Relaxed structures from a DFT study of interstitial Ti in ScAl7N8 (Cm)

They can include metastable forms and reference structures, such as a clean host or a free molecule. Learned potentials proposed many of the starting structures, and made any amorphous part.

A periodic cell (Al28N32Sc4Ti, charge +4), relaxed in r2SCAN:
65
Lattice="-5.0116 6.3218 5.4805 5.0116 6.3218 -5.4805 -5.0257 6.3218 -5.484" pbc="T T T"
Al 0.172 11.11 -8.198
N -0.712 9.476 -7.551
Al -2.441 12.64 -7.356
N -0.537 12.621 -7.372
Al -2.684 9.487 -7.163
Al -4.613 15.809 -5.641
N 1.884 6.415 -5.531
Al -0.075 6.465 -5.541
Sc -0.016 9.481 -5.525
N 2.055 9.481 -5.5
Al -0.087 12.493 -5.548
N -2.892 12.632 -5.497
Sc -5.003 12.674 -5.479
N -2.714 15.807 -5.507
Sc -5.006 18.931 -5.473
Al -5.034 9.482 -5.409
N -3.096 9.482 -5.391
Al 2.544 7.917 -4.567
Al -2.489 7.912 -4.497
N -0.622 7.871 -4.498
N -5.609 7.953 -4.524
N -5.609 11.012 -4.523
Al -2.489 11.052 -4.495
N -0.624 11.089 -4.498
Al -2.365 14.141 -4.532
N -5.365 14.446 -4.511
N -5.407 17.158 -4.516
Al -4.955 7.904 -2.778
Al 0.04 7.892 -2.758
N 1.942 7.874 -2.757
Al -4.954 11.06 -2.777
Al 0.044 11.071 -2.761
N -2.971 4.73 -2.745
N 1.932 4.704 -2.738
N -3.06 7.921 -2.684
N -3.058 11.043 -2.681
Al -4.822 14.168 -2.706
N -2.959 14.232 -2.738
Al -0.017 4.763 -2.632
N -5.606 9.482 -2.063
Al -7.462 9.483 -2.003
N -0.605 6.344 -1.913
Al -7.449 12.647 -1.876
N -0.596 12.618 -1.911
N -5.543 12.662 -1.885
Al -2.394 3.162 -1.805
N -0.499 3.161 -1.794
Al -2.48 6.342 -1.828
Al -2.407 9.48 -1.786
N -0.465 9.483 -1.81
Al -2.471 12.619 -1.825
N -3.137 6.221 -0.054
Sc -5.316 9.486 -0.118
N -7.908 12.654 -0.017
N -3.04 9.474 0.109
Al -2.468 4.725 0.912
Al -3.371 7.749 0.886
Al -7.371 11.149 0.948
Al -3.336 11.206 0.893
N -5.38 7.743 0.976
N -5.378 11.22 0.979
Ti -1.492 9.457 1.537
N -3.067 4.77 2.722
N -3.073 7.944 2.73
Al -5.033 7.881 2.852

A periodic cell (Al28N32Sc4Ti, charge +2, atomic moments summing to 1.6 μB), relaxed in r2SCAN:
65
Lattice="-5.0116 6.3218 5.4805 5.0116 6.3218 -5.4805 -5.0257 6.3218 -5.484" pbc="T T T"
Al -0.118 11.192 -8.121
N -0.582 9.482 -7.469
Al -2.507 9.482 -7.311
Al -2.482 12.692 -7.282
N -0.571 12.722 -7.256
N -2.948 6.316 -5.476
N 1.978 6.364 -5.483
Al -4.986 9.482 -5.452
N -3.028 9.482 -5.472
Sc -0.006 9.482 -5.478
N 2.057 9.482 -5.476
N -2.948 12.648 -5.477
Sc -5.027 12.683 -5.473
Sc -5.026 18.924 -5.473
Al 0.061 6.352 -5.442
N -2.598 15.804 -5.41
Al -2.474 7.887 -4.565
Al -2.474 11.077 -4.566
Al -2.281 14.108 -4.563
N -0.597 7.814 -4.506
Al 2.552 7.936 -4.529
N -5.608 7.977 -4.518
N -5.609 10.987 -4.518
N -0.597 11.15 -4.506
N -5.712 14.323 -4.45
N -5.712 17.284 -4.45
Ti -4.123 15.804 -3.974
N -3.118 4.718 -2.771
Al -5.003 7.922 -2.767
N -3.116 7.874 -2.771
Al -5.003 11.042 -2.767
N -3.117 11.091 -2.771
N -3.117 14.246 -2.77
Al 0.057 4.766 -2.673
N 1.956 4.771 -2.667
Al 0.005 7.893 -2.744
N 1.918 7.911 -2.712
Al 0.005 11.07 -2.744
Al -5.129 14.093 -2.64
N -5.589 9.482 -1.982
Al -2.593 9.482 -1.992
Al -2.513 6.323 -1.851
N -0.637 6.33 -1.923
N -0.667 9.482 -1.918
Al -2.513 12.641 -1.851
N -0.637 12.633 -1.923
Al -2.409 3.16 -1.776
N -0.519 3.16 -1.816
Al -7.483 9.482 -1.833
Al -7.494 12.593 -1.8
N -5.582 12.564 -1.775
Al -0.931 9.482 -0.106
Al -4.951 6.29 0.038
N -3.034 6.278 -0.002
Sc -5.094 9.482 -0.012
N -2.873 9.482 -0.033
Al -7.292 11.177 0.918
Al -2.46 4.706 0.951
N -5.443 7.766 1.029
Al -2.606 7.824 0.994
Al -2.606 11.139 0.994
N -5.443 11.197 1.029
N -3.094 4.731 2.768
Al -4.955 7.876 2.807
N -3.055 7.871 2.814

A periodic cell (Al28N32Sc4Ti, atomic moments summing to 1.5 μB), relaxed in r2SCAN:
65
Lattice="-5.0116 6.3218 5.4805 5.0116 6.3218 -5.4805 -5.0257 6.3218 -5.484" pbc="T T T"
Al -0.088 11.169 -8.101
N -0.565 9.481 -7.408
Al -2.488 9.483 -7.278
Al -2.46 12.683 -7.258
N -0.553 12.715 -7.234
N -2.881 6.324 -5.455
N 1.979 6.361 -5.464
N 2.089 9.482 -5.456
N -2.889 12.644 -5.451
Al 0.076 6.351 -5.431
Al -4.979 9.479 -5.434
N -3.017 9.483 -5.438
Sc 0.023 9.482 -5.436
Sc -4.98 12.804 -5.435
Sc -4.973 18.791 -5.433
N -0.576 7.805 -4.5
N -5.579 7.942 -4.535
Al -2.454 7.889 -4.536
Al 2.583 7.918 -4.519
N -5.579 11.017 -4.534
Al -2.453 11.077 -4.536
N -0.575 11.159 -4.497
Al -2.241 14.109 -4.519
N -5.787 14.316 -4.358
N -5.798 17.3 -4.343
Ti -4.132 15.811 -4.146
N -3.135 7.85 -2.762
Al -5.008 7.907 -2.771
Al -5.006 11.056 -2.771
N -3.134 11.114 -2.762
N -3.098 4.723 -2.747
Al 0.008 7.901 -2.73
N 1.936 7.913 -2.691
Al 0.01 11.06 -2.724
N -3.098 14.241 -2.747
Al 0.062 4.778 -2.624
N 1.943 4.765 -2.616
Al -5.095 14.12 -2.628
N -0.798 9.478 -2.084
N -5.568 9.482 -2.006
Al -2.656 9.481 -1.977
N -0.634 6.349 -1.888
N -0.633 12.615 -1.886
Al -2.422 3.16 -1.787
N -0.524 3.159 -1.797
Al -2.507 6.324 -1.826
Al -7.493 9.484 -1.753
Al -7.469 12.605 -1.781
N -5.562 12.574 -1.762
Al -2.506 12.639 -1.823
Al -0.769 9.492 -0.22
N -3.028 6.284 0.016
Sc -5.137 9.48 0.009
N -2.858 9.485 -0.043
Al -4.932 6.292 0.054
N -7.322 9.48 0.138
Al -2.428 4.723 0.961
Al -2.615 7.866 1.012
Al -2.622 11.104 1.016
Al -7.252 11.178 0.957
N -5.389 7.739 1.079
N -5.387 11.224 1.075
N -3.074 4.731 2.786
Al -4.946 7.862 2.857
N -3.063 7.88 2.86

A periodic cell (Al28N32Sc4Ti, atomic moments summing to 2.7 μB), relaxed in r2SCAN:
65
Lattice="-5.0116 6.3218 5.4805 5.0116 6.3218 -5.4805 -5.0257 6.3218 -5.484" pbc="T T T"
Al -0.073 11.049 -8.105
N -0.671 9.482 -7.268
Al -2.435 12.662 -7.277
N -0.528 12.663 -7.27
Al -2.54 9.482 -7.234
N -2.853 6.351 -5.474
N 1.968 6.364 -5.465
N 2.121 9.482 -5.461
N -2.853 12.613 -5.474
Al 0.062 6.375 -5.436
Al -5.005 9.482 -5.418
N -3.067 9.482 -5.404
Sc 0.047 9.482 -5.391
Sc -4.947 12.814 -5.418
Sc -4.946 18.794 -5.418
N -0.576 7.816 -4.459
N -5.579 7.923 -4.532
Al -2.45 7.9 -4.538
Al 2.59 7.91 -4.526
N -5.579 11.042 -4.532
Al -2.45 11.065 -4.538
N -0.576 11.148 -4.459
Al -2.231 14.093 -4.549
N -5.809 14.358 -4.369
N -5.809 17.251 -4.369
Ti -4.064 15.804 -4.336
N -3.089 4.705 -2.762
N -3.112 7.843 -2.76
Al -4.985 7.878 -2.778
Al -4.985 11.087 -2.778
N -3.112 11.122 -2.76
N -3.089 14.26 -2.762
Al 0.014 7.899 -2.697
N 1.948 7.91 -2.696
Al 0.014 11.065 -2.697
Al 0.051 4.784 -2.617
N 1.925 4.761 -2.617
Al -5.085 14.238 -2.624
N -5.513 9.482 -2.038
Al -2.665 9.482 -1.994
N -0.758 9.482 -1.973
N -0.628 6.35 -1.856
N -0.629 12.615 -1.856
Al -2.42 3.16 -1.803
N -0.523 3.16 -1.795
Al -2.508 6.307 -1.826
Al -7.417 9.482 -1.828
Al -7.447 12.625 -1.797
N -5.539 12.624 -1.79
Al -2.508 12.657 -1.825
Al -0.98 9.482 -0.128
Al -4.949 6.268 0.044
N -3.044 6.278 0.015
N -7.306 9.482 0.047
Sc -5.149 9.482 -0.005
N -2.912 9.482 -0.044
Al -7.243 11.193 0.931
Al -2.422 4.732 0.954
Al -2.656 7.843 1.03
Al -2.657 11.121 1.03
N -5.38 7.735 1.071
N -5.38 11.229 1.071
N -3.063 4.732 2.784
Al -4.961 7.859 2.863
N -3.086 7.882 2.864

A periodic cell (Al28N32Sc4Ti, charge -2), relaxed in r2SCAN:
65
Lattice="-5.0116 6.3218 5.4805 5.0116 6.3218 -5.4805 -5.0257 6.3218 -5.484" pbc="T T T"
Al -0.028 11.05 -8.259
N -0.733 9.611 -7.342
N -0.502 12.649 -7.335
Al -2.476 12.683 -7.257
Al -2.576 15.818 -7.328
Al -2.567 9.584 -7.244
N -3.178 12.473 -5.564
N -3.323 16.082 -5.644
N 1.949 6.326 -5.474
Sc 4.964 6.318 -5.45
Sc -0.007 9.53 -5.48
N 2.068 9.508 -5.469
N -3.006 6.342 -5.425
Al -5.006 9.494 -5.408
N -3.081 9.468 -5.407
Al 2.511 7.91 -4.56
N -0.661 11.329 -4.566
N -0.605 7.843 -4.545
Al -2.489 7.896 -4.54
N -5.649 8.003 -4.489
Al -2.658 11.063 -4.518
N -5.669 14.399 -4.458
N -5.739 17.336 -4.485
N -5.569 10.941 -4.413
Al -1.339 13.23 -4.378
Ti -3.226 14.438 -4.397
N -3.132 4.727 -2.752
Al 0.031 4.784 -2.761
Al 0.016 7.922 -2.78
Al -0.003 11.126 -2.756
N 1.907 4.788 -2.731
Al -5.027 7.945 -2.733
N -3.116 7.916 -2.738
N 1.909 7.911 -2.744
N -3.142 11.052 -2.69
Al -5.029 11.034 -2.65
Al -5.286 14.281 -2.61
N -3.467 14.309 -2.345
Al -2.431 6.307 -1.987
N -0.604 6.364 -2.05
Al -2.443 3.139 -1.883
N -5.706 9.472 -1.908
N -0.633 9.518 -1.923
Al -2.571 12.734 -1.926
N -0.62 12.686 -1.928
N -0.491 3.205 -1.773
Al -2.546 9.495 -1.807
Al -7.514 12.615 -1.756
N -5.652 12.592 -1.779
Al -4.55 6.18 -0.212
N -2.702 6.18 -0.129
Sc -0.205 6.34 -0.018
N -3.02 9.502 -0.018
Al -0.188 9.576 -0.041
Al -4.997 12.626 0.012
Sc -5.373 9.271 0.134
Al -2.58 11.047 0.921
Al -7.514 11.051 0.929
Al -2.377 4.669 0.962
N -4.601 7.532 1.029
Al -2.691 7.919 0.966
N -5.626 11.156 0.972
N -3.124 4.787 2.698
Al -4.848 7.942 2.844
N -2.941 7.937 2.945

A periodic cell (Al28N32Sc4Ti, charge -2, atomic moments summing to 1.4 μB), relaxed in r2SCAN:
65
Lattice="-5.0116 6.3218 5.4805 5.0116 6.3218 -5.4805 -5.0257 6.3218 -5.484" pbc="T T T"
Sc -0.041 12.652 -10.929
Al -0.004 11.071 -8.253
N -0.714 9.642 -7.324
Al -2.448 12.688 -7.302
N -0.471 12.68 -7.331
Al -2.56 15.853 -7.306
Al -2.546 9.604 -7.247
N -3.04 12.493 -5.589
N -3.287 16.157 -5.62
Al 0.04 6.326 -5.455
N 1.97 6.352 -5.475
Sc 0.012 9.546 -5.461
N -2.984 6.397 -5.423
Al -4.99 9.511 -5.425
N -3.067 9.489 -5.414
N 2.089 9.556 -5.419
Al 2.534 7.935 -4.554
N -0.627 11.341 -4.554
Al -2.463 7.932 -4.53
N -0.578 7.858 -4.52
N -5.626 8.027 -4.493
Al -2.638 11.074 -4.509
N -5.716 17.348 -4.478
N -5.522 10.972 -4.432
Al -1.37 13.234 -4.438
N -5.712 14.447 -4.416
Ti -3.298 14.417 -4.409
Al 0.044 4.796 -2.758
N -3.096 4.763 -2.743
N 1.919 4.798 -2.747
N -3.088 7.942 -2.73
Al 0.054 7.939 -2.747
N 1.948 7.938 -2.739
Al -4.998 7.972 -2.74
Al -4.995 11.076 -2.665
N -3.113 11.06 -2.683
Al 0.025 11.147 -2.745
Al -5.251 14.307 -2.597
N -3.425 14.403 -2.318
Al -2.396 6.343 -1.967
N -0.569 6.371 -2.034
Al -2.548 12.78 -1.976
N -5.68 9.504 -1.917
N -0.605 9.54 -1.915
N -0.597 12.696 -1.911
Al -2.457 3.216 -1.788
N -0.509 3.197 -1.81
Al -2.514 9.517 -1.801
N -5.622 12.623 -1.766
Al -7.488 12.649 -1.749
Al -4.522 6.186 -0.197
N -2.682 6.223 -0.11
Sc -0.129 6.407 0.002
N -3.026 9.524 -0.021
Al -0.142 9.574 -0.04
Sc -5.29 9.329 0.087
Al -7.507 11.13 0.924
Al -2.552 11.067 0.91
Al -2.335 4.719 0.986
N -4.627 7.562 1.024
Al -2.674 7.947 0.981
N -5.621 11.162 0.979
N -3.09 4.823 2.712
Al -4.825 7.923 2.854
N -2.939 7.96 2.947

A periodic cell (Al28N32Sc4Ti, charge -4), relaxed in r2SCAN:
65
Lattice="-5.0116 6.3218 5.4805 5.0116 6.3218 -5.4805 -5.0257 6.3218 -5.484" pbc="T T T"
Sc -0.009 12.618 -10.899
Al -0.01 11.076 -8.156
N -0.762 9.594 -7.321
N -0.544 12.692 -7.305
Al -2.587 15.833 -7.332
Al -2.601 9.561 -7.235
Al -2.49 12.704 -7.246
N -3.332 16.131 -5.655
Al 0.002 6.344 -5.46
N 1.938 6.31 -5.455
N 2.256 9.398 -5.515
Sc 0.111 9.688 -5.493
N -3.165 12.491 -5.526
N -2.962 6.358 -5.431
N -3.184 9.446 -5.426
Al -2.469 7.937 -4.559
Al 2.544 7.872 -4.552
Al -1.37 13.108 -4.614
N -0.592 7.892 -4.547
N -5.621 7.959 -4.455
Al -2.773 11.003 -4.479
N -5.601 10.955 -4.421
N -0.926 11.236 -4.411
N -5.598 14.431 -4.422
Ti -3.169 14.482 -4.377
N -5.728 17.345 -4.422
N -3.092 4.762 -2.759
Al 0.046 4.774 -2.784
Al 0.016 7.948 -2.799
Al -0.068 11.119 -2.75
N 1.913 4.793 -2.712
Al -5.025 7.944 -2.704
N -3.107 7.945 -2.746
N 1.903 7.928 -2.747
Al -5.086 11.052 -2.649
N -3.216 11.06 -2.636
Al -5.258 14.302 -2.59
N -3.439 14.3 -2.358
N -0.542 6.363 -2.086
Al -2.37 6.357 -2.005
Al -2.398 3.134 -1.913
N -5.719 9.485 -1.9
N -0.652 9.508 -1.865
Al -2.568 12.726 -1.904
N -0.639 12.667 -1.863
N -0.47 3.194 -1.823
Al -2.561 9.507 -1.779
Al -7.543 12.63 -1.789
N -5.676 12.621 -1.782
Al -4.376 5.958 -0.213
N -2.482 6.372 -0.158
Sc -0.233 6.375 -0.01
N -3.024 9.513 0.016
Al -0.176 9.596 0
Al -0.084 3.15 0.06
Sc -5.374 9.224 0.139
Al -2.466 4.691 0.847
N -4.609 7.399 0.948
Al -2.696 7.915 0.949
Al -7.479 11.055 0.925
N -5.598 11.154 0.942
Al -2.569 11.052 0.951
N -3.156 4.788 2.675
Al -4.952 7.879 2.749
N -3.005 7.935 2.903

A periodic cell (Al28N32Sc4Ti, charge -3, atomic moments summing to 0.6 μB), relaxed in r2SCAN:
65
Lattice="-5.0116 6.3218 5.4805 5.0116 6.3218 -5.4805 -5.0257 6.3218 -5.484" pbc="T T T"
Sc -0.023 12.632 -10.93
Al -0.009 11.08 -8.15
Al -2.598 15.854 -7.357
N -0.734 9.58 -7.318
Al -2.509 12.676 -7.277
N -0.564 12.697 -7.278
Al -2.58 9.544 -7.237
N -3.326 16.115 -5.662
N 2.242 9.391 -5.52
Sc 0.093 9.704 -5.467
N -3.118 12.527 -5.513
N 1.923 6.309 -5.426
N -2.974 6.355 -5.44
Al -0.016 6.35 -5.443
N -3.188 9.44 -5.437
Al -1.357 13.072 -4.665
Al -2.479 7.933 -4.557
N -0.601 7.895 -4.536
Al 2.539 7.877 -4.541
N -5.622 7.951 -4.454
Al -2.792 10.984 -4.483
N -5.589 10.952 -4.426
N -0.953 11.237 -4.395
N -5.599 14.439 -4.419
Ti -3.169 14.526 -4.4
N -5.72 17.364 -4.424
N -3.091 4.757 -2.756
Al 0.043 4.767 -2.776
Al 0.014 7.954 -2.791
Al -0.082 11.128 -2.751
N 1.914 4.775 -2.706
Al -5.031 7.942 -2.699
N -3.111 7.94 -2.742
N 1.905 7.928 -2.738
Al -5.091 11.048 -2.645
N -3.22 11.063 -2.633
Al -5.23 14.292 -2.592
N -3.385 14.255 -2.415
N -0.523 6.362 -2.073
Al -2.354 6.356 -2.007
Al -2.402 3.127 -1.907
N -5.728 9.481 -1.887
N -0.654 9.518 -1.859
N -0.69 12.693 -1.903
N -0.478 3.183 -1.835
Al -2.563 9.504 -1.781
Al -7.532 12.634 -1.793
N -5.665 12.625 -1.777
Al -2.606 12.685 -1.814
Al -4.343 5.966 -0.226
N -2.467 6.377 -0.157
Sc -0.219 6.383 0
N -3.028 9.519 0.02
Al -0.188 9.602 0.001
Al -0.087 3.142 0.051
Sc -5.336 9.254 0.146
Al -2.462 4.69 0.841
N -4.624 7.405 0.932
Al -2.681 7.918 0.948
Al -7.486 11.062 0.924
Al -2.564 11.05 0.964
N -5.604 11.158 0.95
N -3.162 4.797 2.67
Al -4.932 7.886 2.746
N -3.005 7.93 2.893

A periodic cell (Al28N32Sc4Ti, charge -3, atomic moments summing to 1.9 μB), relaxed in r2SCAN:
65
Lattice="-5.0116 6.3218 5.4805 5.0116 6.3218 -5.4805 -5.0257 6.3218 -5.484" pbc="T T T"
Sc -0.025 12.616 -10.935
Al -0.01 11.075 -8.154
N -0.722 9.586 -7.293
Al -2.51 12.676 -7.277
N -0.554 12.698 -7.285
Al -2.599 15.853 -7.333
Al -2.567 9.549 -7.234
N -3.302 16.187 -5.643
N 2.229 9.4 -5.488
N -3.088 12.475 -5.522
Al -0.019 6.339 -5.428
N 1.917 6.305 -5.422
N -2.974 6.393 -5.444
N -3.195 9.438 -5.445
Sc 0.08 9.713 -5.433
Al -1.357 13.068 -4.663
Al -2.472 7.949 -4.555
N -5.624 7.946 -4.471
N -0.594 7.888 -4.521
Al 2.537 7.872 -4.535
Al -2.792 10.969 -4.475
Ti -3.268 14.438 -4.503
N -5.576 10.956 -4.447
N -0.952 11.234 -4.372
N -5.659 14.455 -4.367
N -5.719 17.348 -4.428
Al 0.039 4.749 -2.784
N -3.081 4.751 -2.762
Al 0.028 7.947 -2.763
N 1.91 4.766 -2.713
Al -5.03 7.94 -2.717
N -3.111 7.945 -2.746
N 1.917 7.929 -2.74
Al -5.088 11.058 -2.663
Al -0.076 11.125 -2.736
N -3.22 11.066 -2.63
Al -5.216 14.295 -2.572
N -3.361 14.283 -2.441
N -0.529 6.34 -2.093
Al -2.353 6.358 -2.014
N -0.522 3.153 -1.877
N -5.72 9.483 -1.904
N -0.655 9.519 -1.857
N -0.699 12.694 -1.904
Al -2.448 3.145 -1.846
Al -2.56 9.507 -1.78
Al -7.519 12.638 -1.789
N -5.652 12.624 -1.766
Al -2.618 12.696 -1.816
Al -4.331 5.981 -0.229
N -2.465 6.393 -0.163
Al -0.094 3.137 0.032
Sc -0.221 6.421 -0.026
N -3.05 9.516 0.014
Al -0.157 9.569 -0.007
Sc -5.303 9.254 0.1
Al -2.45 4.705 0.853
N -4.627 7.411 0.946
Al -7.503 11.125 0.911
N -5.625 11.122 0.949
Al -2.659 7.929 0.964
Al -2.559 11.041 0.959
N -3.154 4.805 2.676
Al -4.895 7.859 2.768
N -2.999 7.933 2.907

A periodic cell (Al28N32Sc4Ti, charge -1, atomic moments summing to 0.7 μB), relaxed in r2SCAN:
65
Lattice="-5.0116 6.3218 5.4805 5.0116 6.3218 -5.4805 -5.0257 6.3218 -5.484" pbc="T T T"
Al -0.012 11.07 -8.265
N -0.68 9.618 -7.349
Al -2.507 12.667 -7.303
N -0.531 12.661 -7.326
Al -2.577 15.82 -7.346
Al -2.51 9.618 -7.23
N -3.295 12.476 -5.66
N -3.25 16.008 -5.618
N 1.945 6.321 -5.46
Sc -0.033 9.541 -5.458
N 2.039 9.495 -5.477
N -3.044 6.348 -5.446
Al -0.002 6.294 -5.449
Al -4.992 9.512 -5.4
N -3.062 9.509 -5.406
Al 2.506 7.917 -4.561
N -0.621 7.835 -4.549
Al -2.507 7.909 -4.548
N -5.644 7.994 -4.51
Al -2.651 11.159 -4.541
N -0.638 11.334 -4.529
Ti -3.184 14.243 -4.487
N -5.658 14.387 -4.477
N -5.706 17.345 -4.511
N -5.611 10.931 -4.407
Al -1.183 13.166 -3.946
N -3.124 4.718 -2.769
Al 0.027 4.795 -2.766
N 1.913 4.773 -2.758
Al 0.004 7.918 -2.784
N 1.9 7.916 -2.76
Al -5.033 7.941 -2.744
N -3.129 7.92 -2.748
Al -5.042 11.016 -2.653
N -3.156 11.047 -2.695
Al 0.015 11.091 -2.744
Al -5.265 14.283 -2.63
N -3.413 14.292 -2.441
N -0.639 6.365 -2.074
N -0.667 12.76 -2.054
Al -2.466 6.307 -2
Al -2.464 3.143 -1.867
N -5.714 9.452 -1.902
N -0.622 9.522 -1.901
Al -2.673 12.695 -1.86
N -0.493 3.227 -1.766
Al -2.55 9.491 -1.814
Al -7.477 12.617 -1.752
N -5.617 12.593 -1.774
Al -4.625 6.226 -0.188
N -2.751 6.186 -0.134
Sc -0.304 6.31 -0.045
N -3.035 9.505 -0.027
Al -0.131 9.557 -0.03
Sc -0.089 12.655 -0.037
Sc -5.377 9.264 0.14
Al -2.562 11.031 0.912
Al -7.539 11.065 0.913
Al -2.42 4.666 0.955
Al -2.671 7.931 0.955
N -5.647 11.134 0.969
N -4.575 7.574 1.087
N -3.121 4.797 2.717
Al -4.697 8.045 2.914
N -2.85 7.957 2.961

A periodic cell (Al28N32Sc4Ti, charge +1, atomic moments summing to 2.2 μB), relaxed in r2SCAN:
65
Lattice="-5.0116 6.3218 5.4805 5.0116 6.3218 -5.4805 -5.0257 6.3218 -5.484" pbc="T T T"
Al -0.101 11.178 -8.128
N -0.585 9.482 -7.457
Al -2.507 9.482 -7.305
Al -2.477 12.687 -7.281
N -0.567 12.716 -7.262
N -2.919 6.318 -5.475
N 1.963 6.367 -5.485
Al -4.99 9.482 -5.454
N -3.032 9.482 -5.465
Sc 0.005 9.482 -5.477
N 2.07 9.482 -5.476
N -2.919 12.646 -5.476
Sc -5.006 12.738 -5.455
Sc -5.006 18.869 -5.455
Al 0.055 6.356 -5.445
Al -2.47 7.888 -4.563
Al -2.47 11.076 -4.563
Al -2.276 14.122 -4.556
N -0.593 7.82 -4.506
Al 2.56 7.926 -4.536
N -5.6 7.96 -4.534
N -5.6 11.004 -4.534
N -0.593 11.144 -4.506
N -5.787 14.307 -4.417
N -5.788 17.3 -4.417
Ti -4.158 15.804 -4.073
N -3.109 4.723 -2.764
Al -4.997 7.911 -2.781
N -3.116 7.864 -2.774
Al -4.997 11.053 -2.781
N -3.116 11.1 -2.774
N -3.109 14.241 -2.763
Al 0.048 4.774 -2.655
Al 0.002 7.901 -2.741
N 1.922 7.913 -2.713
Al 0.002 11.063 -2.741
N 1.937 4.769 -2.647
Al -5.113 14.107 -2.647
N -5.56 9.482 -2.019
Al -2.621 9.482 -1.986
N -0.636 6.345 -1.906
N -0.705 9.482 -1.947
N -0.636 12.619 -1.906
Al -2.424 3.16 -1.797
N -0.529 3.16 -1.815
Al -2.513 6.318 -1.846
Al -7.458 9.482 -1.836
Al -7.488 12.599 -1.8
N -5.579 12.57 -1.781
Al -2.512 12.645 -1.846
Al -0.914 9.482 -0.111
Al -4.957 6.286 0.036
N -3.049 6.275 -0.004
Sc -5.152 9.482 -0.013
N -2.888 9.482 -0.042
N -7.437 9.482 0.05
Al -2.452 4.716 0.944
Al -7.288 11.163 0.925
N -5.425 7.748 1.046
Al -2.647 7.834 0.999
Al -2.647 11.129 0.999
N -5.425 11.215 1.046
N -3.09 4.73 2.767
Al -4.964 7.868 2.826
N -3.075 7.873 2.834

A periodic cell (Al28N32Sc4Ti, charge +3, atomic moments summing to 0.8 μB), relaxed in r2SCAN:
65
Lattice="-5.0116 6.3218 5.4805 5.0116 6.3218 -5.4805 -5.0257 6.3218 -5.484" pbc="T T T"
Al -0.13 11.191 -8.096
N -0.585 9.482 -7.46
Al -2.508 9.482 -7.304
Al -2.483 12.693 -7.281
N -0.57 12.726 -7.249
N -2.961 6.32 -5.478
N 1.994 6.353 -5.479
N -3.031 9.482 -5.472
Sc -0.013 9.482 -5.464
N 2.052 9.482 -5.476
N -2.962 12.644 -5.478
Al 0.071 6.346 -5.441
Al -4.987 9.482 -5.449
N -2.721 15.804 -5.376
Al -2.48 7.892 -4.566
Al -2.48 11.072 -4.566
N -0.601 7.801 -4.509
Al 2.549 7.937 -4.526
N -5.613 7.98 -4.511
N -5.613 10.983 -4.511
N -0.601 11.163 -4.509
Al -2.262 14.059 -4.544
N -5.653 14.359 -4.443
N -5.653 17.248 -4.444
Ti -4.091 15.804 -4.046
N -3.145 4.69 -2.794
Al -5.012 7.927 -2.761
N -3.123 7.872 -2.769
Al -5.012 11.037 -2.761
N -3.124 11.091 -2.769
N -3.144 14.274 -2.794
Al 0.065 4.759 -2.673
N 1.969 4.77 -2.674
Al 0.002 7.884 -2.749
N 1.913 7.911 -2.707
Al 0.002 11.08 -2.75
Al -5.141 14.095 -2.615
N -5.616 9.482 -1.953
Al -2.58 9.482 -2.013
Al -2.522 6.324 -1.852
N -0.648 6.318 -1.931
N -0.66 9.482 -1.931
Al -2.522 12.64 -1.852
N -0.648 12.646 -1.931
Al -2.409 3.16 -1.772
N -0.518 3.16 -1.818
Al -7.504 9.482 -1.844
Al -7.495 12.593 -1.801
N -5.582 12.56 -1.768
Al -0.932 9.482 -0.131
Al -4.941 6.296 0.039
N -3.018 6.289 0.001
Sc -0.012 6.345 0.007
Sc -5.024 9.482 -0.017
N -2.848 9.482 -0.036
Sc -0.011 12.619 0.007
Al -7.274 11.226 0.936
Al -2.463 4.705 0.954
N -5.444 7.786 1.021
Al -2.581 7.83 0.999
Al -2.581 11.134 0.999
N -5.444 11.178 1.021
N -3.098 4.731 2.773
Al -4.947 7.883 2.807
N -3.043 7.872 2.806

A periodic cell (Al28N32Sc4Ti, charge +3, atomic moments summing to 0.8 μB), relaxed in r2SCAN:
65
Lattice="-5.0116 6.3218 5.4805 5.0116 6.3218 -5.4805 -5.0257 6.3218 -5.484" pbc="T T T"
Al 0.03 11.028 -8.23
N -0.594 9.483 -7.379
Al -2.46 9.485 -7.303
Al -2.444 12.638 -7.274
N -0.51 12.618 -7.293
Al -2.536 15.791 -7.324
Al -5.027 9.398 -5.457
N -3.083 9.38 -5.504
N 2.056 9.439 -5.486
N -3.197 15.896 -5.542
Al -0.028 6.283 -5.404
N 1.91 6.292 -5.374
Sc -0.017 9.491 -5.44
N -3.062 12.643 -5.415
Al -2.667 10.908 -4.606
Al -3.449 14.357 -4.624
Al -2.481 7.836 -4.548
N -0.604 7.805 -4.507
N -5.635 7.934 -4.493
Al 2.525 7.882 -4.497
N -5.569 10.874 -4.469
N -0.691 11.249 -4.525
N -5.423 14.323 -4.517
N -5.662 17.329 -4.481
Ti -1.581 13.025 -3.874
Al 0.042 4.722 -2.754
Al 0.037 7.869 -2.754
N -3.082 4.681 -2.748
N 1.944 4.731 -2.673
Al -5.003 7.891 -2.743
N -3.098 7.889 -2.745
N 1.935 7.873 -2.691
Al -4.997 10.999 -2.713
N -3.076 11.057 -2.743
Al 0.038 11.051 -2.747
N -3.11 14.172 -2.736
Al -5.08 14.203 -2.628
N -0.611 6.295 -2.021
N -0.706 12.686 -2.002
Al -2.469 6.287 -1.944
N -5.656 9.448 -1.917
Al -2.462 9.448 -1.863
N -0.57 9.485 -1.9
Al -2.434 3.134 -1.834
N -0.508 3.135 -1.823
Al -7.421 12.582 -1.809
N -5.518 12.583 -1.796
Al -2.679 12.592 -1.665
Al -4.716 6.242 -0.123
Sc -0.202 6.197 -0.072
Al -0.149 9.602 -0.072
N -2.818 6.259 -0.026
Sc -4.995 9.437 -0.007
N -2.88 9.469 -0.005
N -7.976 12.613 -0.015
Sc -0.012 12.627 -0.017
Al -2.423 7.903 0.934
Al -7.507 11.044 0.923
Al -2.414 4.637 0.955
N -5.152 7.693 1.023
Al -2.496 11.046 1.001
N -5.62 11.079 0.978
N -3.087 4.743 2.726
N -2.899 7.868 2.78
Al -4.748 7.954 2.864
